Relaxed structures from a DFT study of HBr adsorbed on fluorinated rutile TiO2(110), with 5.2 terminal F and 5.2 bridging F per nm²

They can include metastable forms and reference structures, such as a clean host or a free molecule. Learned potentials proposed many of the starting structures, and made any amorphous part.

A slab (BrF12H13O72Ti36), relaxed in r2SCAN+rVV10 with the first 54 atoms held:
134
Lattice="10.9719 0 0 3.3121 10.4601 0 0 0 28" pbc="T T F"
H 0.694 0.504 5
H 3.074 2.247 5
H 5.455 3.991 5
H 7.835 5.734 5
H 10.216 7.477 5
H 12.597 9.221 5
H 6.2 1.511 5.433
O 2.484 1.582 5.391
O 4.865 3.325 5.391
H 8.581 3.255 5.433
H 10.962 4.998 5.433
O 7.245 5.068 5.391
H 2.371 6.741 5.433
O 9.626 6.812 5.391
H 4.751 8.485 5.433
O 12.007 8.555 5.391
H 7.132 10.228 5.433
O 3.415 10.299 5.391
O 6.676 0.872 6.001
O 9.057 2.615 6.001
O 11.438 4.358 6.001
O 2.846 6.102 6.001
O 5.227 7.845 6.001
O 7.608 9.588 6.001
Ti 0 0 7.27
Ti 5.486 0 7.27
O 9.032 0.152 7.27
O 4.321 1.591 7.27
Ti 2.381 1.743 7.27
Ti 7.867 1.743 7.27
O 11.413 1.895 7.27
O 6.701 3.335 7.27
Ti 4.761 3.487 7.27
Ti 10.247 3.487 7.27
O 2.821 3.639 7.27
O 9.082 5.078 7.27
Ti 1.656 5.23 7.27
Ti 7.142 5.23 7.27
O 5.202 5.382 7.27
O 11.463 6.821 7.27
Ti 4.037 6.973 7.27
Ti 9.523 6.973 7.27
O 7.583 7.125 7.27
O 2.871 8.565 7.27
Ti 6.417 8.717 7.27
Ti 11.903 8.717 7.27
O 9.963 8.869 7.27
O 5.252 10.308 7.27
O 6.676 0.872 8.538
O 9.057 2.615 8.538
O 11.438 4.358 8.538
O 2.846 6.102 8.538
O 5.227 7.845 8.538
O 7.608 9.588 8.538
O 2.406 1.734 9.28
O 4.785 3.477 9.28
O 7.166 5.22 9.281
O 9.547 6.964 9.28
O 11.928 8.707 9.281
O 3.338 10.451 9.28
O 8.619 0.723 10.528
Ti 6.678 0.852 10.499
O 4.76 0.998 10.545
O 11 2.466 10.529
Ti 9.058 2.596 10.499
O 7.14 2.742 10.543
O 2.409 4.209 10.529
Ti 11.44 4.339 10.502
O 9.521 4.485 10.546
O 4.789 5.953 10.528
Ti 2.847 6.082 10.502
O 11.902 6.229 10.543
O 7.17 7.696 10.528
Ti 5.228 7.826 10.498
O 3.311 7.972 10.546
O 9.55 9.44 10.529
Ti 7.609 9.569 10.499
O 5.692 9.716 10.544
Ti 1.154 0.825 10.567
Ti 3.542 2.572 10.568
Ti 5.922 4.316 10.573
Ti 8.3 6.057 10.578
Ti 10.68 7.799 10.567
Ti 13.059 9.543 10.58
O 2.394 1.739 11.823
O 4.774 3.482 11.821
O 7.153 5.226 11.821
O 9.535 6.968 11.82
O 11.916 8.712 11.822
O 3.324 10.457 11.82
O 6.698 0.855 12.52
O 9.074 2.596 12.519
O 11.459 4.345 12.521
O 2.862 6.083 12.522
O 5.247 7.828 12.519
O 7.626 9.569 12.52
Ti 5.452 0.055 13.709
Ti 7.835 1.797 13.715
Ti 10.213 3.545 13.707
Ti 12.592 5.288 13.728
Ti 4.001 7.028 13.709
Ti 6.383 8.77 13.713
O 9.031 0.167 13.81
O 4.359 1.551 13.757
O 11.413 1.909 13.806
O 6.74 3.296 13.769
O 2.819 3.652 13.813
O 9.116 5.039 13.767
O 5.199 5.394 13.811
O 11.5 6.783 13.771
O 7.579 7.139 13.809
O 2.909 8.528 13.768
O 9.961 8.883 13.806
O 5.288 10.268 13.766
Ti 10.949 0.042 13.907
Ti 2.354 1.787 13.878
Ti 4.737 3.529 13.897
Ti 7.117 5.271 13.91
Ti 9.495 7.019 13.902
Ti 11.878 8.762 13.905
F 6.685 0.866 15.018
F 9.071 2.609 15.017
F 11.438 4.351 15.015
F 2.86 6.107 15.015
F 5.238 7.839 15.017
F 7.619 9.585 15.018
F 2.448 1.674 15.644
F 4.816 3.404 15.65
F 7.193 5.173 15.659
F 9.573 6.916 15.651
F 11.954 8.659 15.654
F 3.365 10.406 15.657
H 2.713 3.155 17.23
Br 2.283 4.333 17.901

A slab (BrF12H13O72Ti36), relaxed in r2SCAN+rVV10 with the first 54 atoms held:
134
Lattice="10.9719 0 0 3.3121 10.4601 0 0 0 28" pbc="T T F"
H 0.694 0.504 5
H 3.074 2.247 5
H 5.455 3.991 5
H 7.835 5.734 5
H 10.216 7.477 5
H 12.597 9.221 5
H 6.2 1.511 5.433
O 2.484 1.582 5.391
O 4.865 3.325 5.391
H 8.581 3.255 5.433
H 10.962 4.998 5.433
O 7.245 5.068 5.391
H 2.371 6.741 5.433
O 9.626 6.812 5.391
H 4.751 8.485 5.433
O 12.007 8.555 5.391
H 7.132 10.228 5.433
O 3.415 10.299 5.391
O 6.676 0.872 6.001
O 9.057 2.615 6.001
O 11.438 4.358 6.001
O 2.846 6.102 6.001
O 5.227 7.845 6.001
O 7.608 9.588 6.001
Ti 0 0 7.27
Ti 5.486 0 7.27
O 9.032 0.152 7.27
O 4.321 1.591 7.27
Ti 2.381 1.743 7.27
Ti 7.867 1.743 7.27
O 11.413 1.895 7.27
O 6.701 3.335 7.27
Ti 4.761 3.487 7.27
Ti 10.247 3.487 7.27
O 2.821 3.639 7.27
O 9.082 5.078 7.27
Ti 1.656 5.23 7.27
Ti 7.142 5.23 7.27
O 5.202 5.382 7.27
O 11.463 6.821 7.27
Ti 4.037 6.973 7.27
Ti 9.523 6.973 7.27
O 7.583 7.125 7.27
O 2.871 8.565 7.27
Ti 6.417 8.717 7.27
Ti 11.903 8.717 7.27
O 9.963 8.869 7.27
O 5.252 10.308 7.27
O 6.676 0.872 8.538
O 9.057 2.615 8.538
O 11.438 4.358 8.538
O 2.846 6.102 8.538
O 5.227 7.845 8.538
O 7.608 9.588 8.538
O 2.405 1.735 9.279
O 4.786 3.479 9.28
O 7.167 5.222 9.279
O 9.547 6.965 9.28
O 11.926 8.707 9.28
O 3.336 10.451 9.28
O 8.618 0.723 10.531
Ti 6.676 0.854 10.498
O 4.76 0.999 10.542
O 10.999 2.466 10.53
Ti 9.059 2.595 10.501
O 7.141 2.742 10.543
O 2.408 4.21 10.531
Ti 11.439 4.338 10.501
O 9.521 4.485 10.541
O 4.789 5.953 10.53
Ti 2.846 6.083 10.498
O 11.902 6.228 10.543
O 7.17 7.697 10.531
Ti 5.228 7.825 10.498
O 3.311 7.972 10.541
O 9.55 9.44 10.53
Ti 7.61 9.568 10.498
O 5.691 9.715 10.543
Ti 1.158 0.825 10.574
Ti 3.536 2.569 10.571
Ti 5.915 4.312 10.577
Ti 8.298 6.054 10.565
Ti 10.684 7.803 10.57
Ti 13.062 9.545 10.574
O 2.393 1.738 11.82
O 4.775 3.481 11.821
O 7.156 5.225 11.82
O 9.537 6.967 11.823
O 11.917 8.71 11.82
O 3.325 10.454 11.82
O 6.689 0.861 12.52
O 9.074 2.606 12.521
O 11.449 4.345 12.521
O 2.864 6.092 12.519
O 5.24 7.834 12.52
O 7.623 9.579 12.52
Ti 5.45 0.059 13.713
Ti 7.833 1.799 13.709
Ti 10.211 3.543 13.726
Ti 12.592 5.285 13.707
Ti 4.002 7.027 13.713
Ti 6.38 8.775 13.709
O 9.026 0.167 13.802
O 4.356 1.557 13.774
O 11.408 1.912 13.806
O 6.738 3.302 13.776
O 2.818 3.656 13.8
O 9.117 5.04 13.782
O 5.197 5.4 13.802
O 11.496 6.785 13.772
O 7.579 7.144 13.792
O 2.905 8.528 13.775
O 9.959 8.886 13.801
O 5.286 10.272 13.771
Ti 10.944 0.044 13.906
Ti 2.351 1.791 13.904
Ti 4.735 3.53 13.907
Ti 7.115 5.274 13.899
Ti 9.493 7.025 13.879
Ti 11.88 8.758 13.906
F 6.688 0.865 15.017
F 9.067 2.596 15.015
F 11.46 4.353 15.014
F 2.856 6.096 15.016
F 5.241 7.839 15.017
F 7.618 9.581 15.017
F 9.552 6.932 15.648
F 2.428 1.693 15.653
F 4.804 3.442 15.657
F 7.18 5.209 15.655
F 11.943 8.667 15.656
F 3.356 10.411 15.656
H 9.313 5.462 17.228
Br 9.718 4.296 17.936

A slab (BrF12H13O72Ti36), relaxed in r2SCAN+rVV10 with the first 54 atoms held:
134
Lattice="10.9719 0 0 3.3121 10.4601 0 0 0 28" pbc="T T F"
H 0.694 0.504 5
H 3.074 2.247 5
H 5.455 3.991 5
H 7.835 5.734 5
H 10.216 7.477 5
H 12.597 9.221 5
H 6.2 1.511 5.433
O 2.484 1.582 5.391
O 4.865 3.325 5.391
H 8.581 3.255 5.433
H 10.962 4.998 5.433
O 7.245 5.068 5.391
H 2.371 6.741 5.433
O 9.626 6.812 5.391
H 4.751 8.485 5.433
O 12.007 8.555 5.391
H 7.132 10.228 5.433
O 3.415 10.299 5.391
O 6.676 0.872 6.001
O 9.057 2.615 6.001
O 11.438 4.358 6.001
O 2.846 6.102 6.001
O 5.227 7.845 6.001
O 7.608 9.588 6.001
Ti 0 0 7.27
Ti 5.486 0 7.27
O 9.032 0.152 7.27
O 4.321 1.591 7.27
Ti 2.381 1.743 7.27
Ti 7.867 1.743 7.27
O 11.413 1.895 7.27
O 6.701 3.335 7.27
Ti 4.761 3.487 7.27
Ti 10.247 3.487 7.27
O 2.821 3.639 7.27
O 9.082 5.078 7.27
Ti 1.656 5.23 7.27
Ti 7.142 5.23 7.27
O 5.202 5.382 7.27
O 11.463 6.821 7.27
Ti 4.037 6.973 7.27
Ti 9.523 6.973 7.27
O 7.583 7.125 7.27
O 2.871 8.565 7.27
Ti 6.417 8.717 7.27
Ti 11.903 8.717 7.27
O 9.963 8.869 7.27
O 5.252 10.308 7.27
O 6.676 0.872 8.538
O 9.057 2.615 8.538
O 11.438 4.358 8.538
O 2.846 6.102 8.538
O 5.227 7.845 8.538
O 7.608 9.588 8.538
O 2.405 1.734 9.28
O 4.785 3.477 9.281
O 7.167 5.221 9.28
O 9.548 6.964 9.28
O 11.929 8.708 9.28
O 3.337 10.451 9.28
O 8.62 0.723 10.529
Ti 6.68 0.852 10.498
O 4.76 0.998 10.544
O 11 2.466 10.529
Ti 9.059 2.596 10.501
O 7.141 2.741 10.545
O 2.409 4.209 10.529
Ti 11.439 4.338 10.501
O 9.521 4.485 10.544
O 4.789 5.952 10.528
Ti 2.848 6.08 10.498
O 11.902 6.228 10.545
O 7.17 7.696 10.529
Ti 5.229 7.826 10.499
O 3.311 7.972 10.544
O 9.551 9.439 10.528
Ti 7.611 9.569 10.499
O 5.692 9.715 10.545
Ti 1.159 0.826 10.569
Ti 3.542 2.57 10.57
Ti 5.919 4.313 10.578
Ti 8.299 6.056 10.568
Ti 10.679 7.797 10.578
Ti 13.059 9.539 10.57
O 2.393 1.74 11.822
O 4.773 3.482 11.821
O 7.154 5.225 11.821
O 9.536 6.969 11.822
O 11.916 8.714 11.821
O 3.326 10.457 11.823
O 6.694 0.854 12.52
O 9.078 2.602 12.521
O 11.454 4.341 12.522
O 2.867 6.086 12.52
O 5.245 7.827 12.52
O 7.629 9.572 12.52
Ti 5.451 0.057 13.712
Ti 7.83 1.802 13.71
Ti 10.21 3.545 13.725
Ti 12.591 5.286 13.71
Ti 4 7.029 13.712
Ti 6.381 8.774 13.71
O 9.032 0.167 13.809
O 4.358 1.554 13.769
O 11.41 1.91 13.814
O 6.735 3.297 13.768
O 2.818 3.652 13.81
O 9.118 5.04 13.772
O 5.199 5.396 13.81
O 11.499 6.786 13.769
O 7.58 7.14 13.808
O 2.907 8.527 13.768
O 9.961 8.883 13.81
O 5.29 10.27 13.759
Ti 10.944 0.044 13.888
Ti 2.354 1.788 13.891
Ti 4.735 3.53 13.908
Ti 7.114 5.276 13.904
Ti 9.495 7.018 13.905
Ti 11.876 8.76 13.907
F 6.688 0.866 15.017
F 9.058 2.61 15.015
F 11.452 4.363 15.015
F 2.857 6.097 15.017
F 5.238 7.842 15.018
F 7.617 9.583 15.018
F 2.434 1.664 15.649
F 3.385 10.395 15.648
F 4.811 3.429 15.657
F 7.192 5.173 15.653
F 9.573 6.917 15.654
F 11.956 8.662 15.656
H 0.605 1.557 17.262
Br 10.886 2.614 17.915

A slab (BrF12H13O72Ti36), relaxed in r2SCAN+rVV10 with the first 54 atoms held:
134
Lattice="10.9719 0 0 3.3121 10.4601 0 0 0 28" pbc="T T F"
H 0.694 0.504 5
H 3.074 2.247 5
H 5.455 3.991 5
H 7.835 5.734 5
H 10.216 7.477 5
H 12.597 9.221 5
H 6.2 1.511 5.433
O 2.484 1.582 5.391
O 4.865 3.325 5.391
H 8.581 3.255 5.433
H 10.962 4.998 5.433
O 7.245 5.068 5.391
H 2.371 6.741 5.433
O 9.626 6.812 5.391
H 4.751 8.485 5.433
O 12.007 8.555 5.391
H 7.132 10.228 5.433
O 3.415 10.299 5.391
O 6.676 0.872 6.001
O 9.057 2.615 6.001
O 11.438 4.358 6.001
O 2.846 6.102 6.001
O 5.227 7.845 6.001
O 7.608 9.588 6.001
Ti 0 0 7.27
Ti 5.486 0 7.27
O 9.032 0.152 7.27
O 4.321 1.591 7.27
Ti 2.381 1.743 7.27
Ti 7.867 1.743 7.27
O 11.413 1.895 7.27
O 6.701 3.335 7.27
Ti 4.761 3.487 7.27
Ti 10.247 3.487 7.27
O 2.821 3.639 7.27
O 9.082 5.078 7.27
Ti 1.656 5.23 7.27
Ti 7.142 5.23 7.27
O 5.202 5.382 7.27
O 11.463 6.821 7.27
Ti 4.037 6.973 7.27
Ti 9.523 6.973 7.27
O 7.583 7.125 7.27
O 2.871 8.565 7.27
Ti 6.417 8.717 7.27
Ti 11.903 8.717 7.27
O 9.963 8.869 7.27
O 5.252 10.308 7.27
O 6.676 0.872 8.538
O 9.057 2.615 8.538
O 11.438 4.358 8.538
O 2.846 6.102 8.538
O 5.227 7.845 8.538
O 7.608 9.588 8.538
O 2.405 1.735 9.28
O 4.784 3.478 9.28
O 7.166 5.222 9.28
O 9.547 6.965 9.28
O 11.928 8.709 9.28
O 3.336 10.452 9.28
O 8.619 0.724 10.53
Ti 6.678 0.853 10.498
O 4.76 0.999 10.543
O 10.999 2.467 10.531
Ti 9.058 2.596 10.499
O 7.14 2.743 10.541
O 2.408 4.21 10.531
Ti 11.44 4.339 10.499
O 9.521 4.486 10.543
O 4.788 5.954 10.532
Ti 2.848 6.083 10.498
O 11.902 6.229 10.541
O 7.169 7.697 10.53
Ti 5.229 7.827 10.501
O 3.31 7.972 10.543
O 9.55 9.44 10.532
Ti 7.609 9.569 10.501
O 5.691 9.716 10.541
Ti 1.156 0.825 10.568
Ti 3.542 2.572 10.568
Ti 5.92 4.314 10.577
Ti 8.3 6.056 10.571
Ti 10.679 7.799 10.575
Ti 13.059 9.541 10.574
O 2.395 1.737 11.822
O 4.774 3.481 11.82
O 7.154 5.224 11.821
O 9.536 6.968 11.821
O 11.917 8.711 11.821
O 3.327 10.455 11.821
O 6.693 0.863 12.519
O 9.069 2.605 12.52
O 11.452 4.35 12.52
O 2.859 6.091 12.52
O 5.244 7.838 12.522
O 7.618 9.576 12.521
Ti 5.449 0.057 13.707
Ti 7.83 1.799 13.715
Ti 10.21 3.546 13.709
Ti 12.591 5.29 13.715
Ti 4.003 7.03 13.709
Ti 6.381 8.774 13.728
O 9.026 0.17 13.803
O 4.353 1.557 13.773
O 11.408 1.915 13.792
O 6.734 3.299 13.775
O 2.816 3.657 13.802
O 9.115 5.043 13.772
O 5.196 5.398 13.802
O 11.497 6.787 13.774
O 7.577 7.143 13.806
O 2.907 8.532 13.776
O 9.959 8.887 13.801
O 5.286 10.272 13.782
Ti 10.944 0.045 13.897
Ti 2.35 1.795 13.881
Ti 4.736 3.53 13.906
Ti 7.114 5.276 13.905
Ti 9.493 7.021 13.904
Ti 11.876 8.763 13.906
F 6.686 0.867 15.017
F 9.07 2.611 15.018
F 11.447 4.352 15.018
F 2.857 6.097 15.017
F 5.235 7.828 15.015
F 7.629 9.585 15.015
F 2.407 1.704 15.649
F 4.801 3.441 15.657
F 7.184 5.181 15.655
F 9.568 6.925 15.654
F 11.946 8.672 15.656
F 3.351 10.439 15.654
H 2.143 0.211 17.242
Br 5.888 9.513 17.943
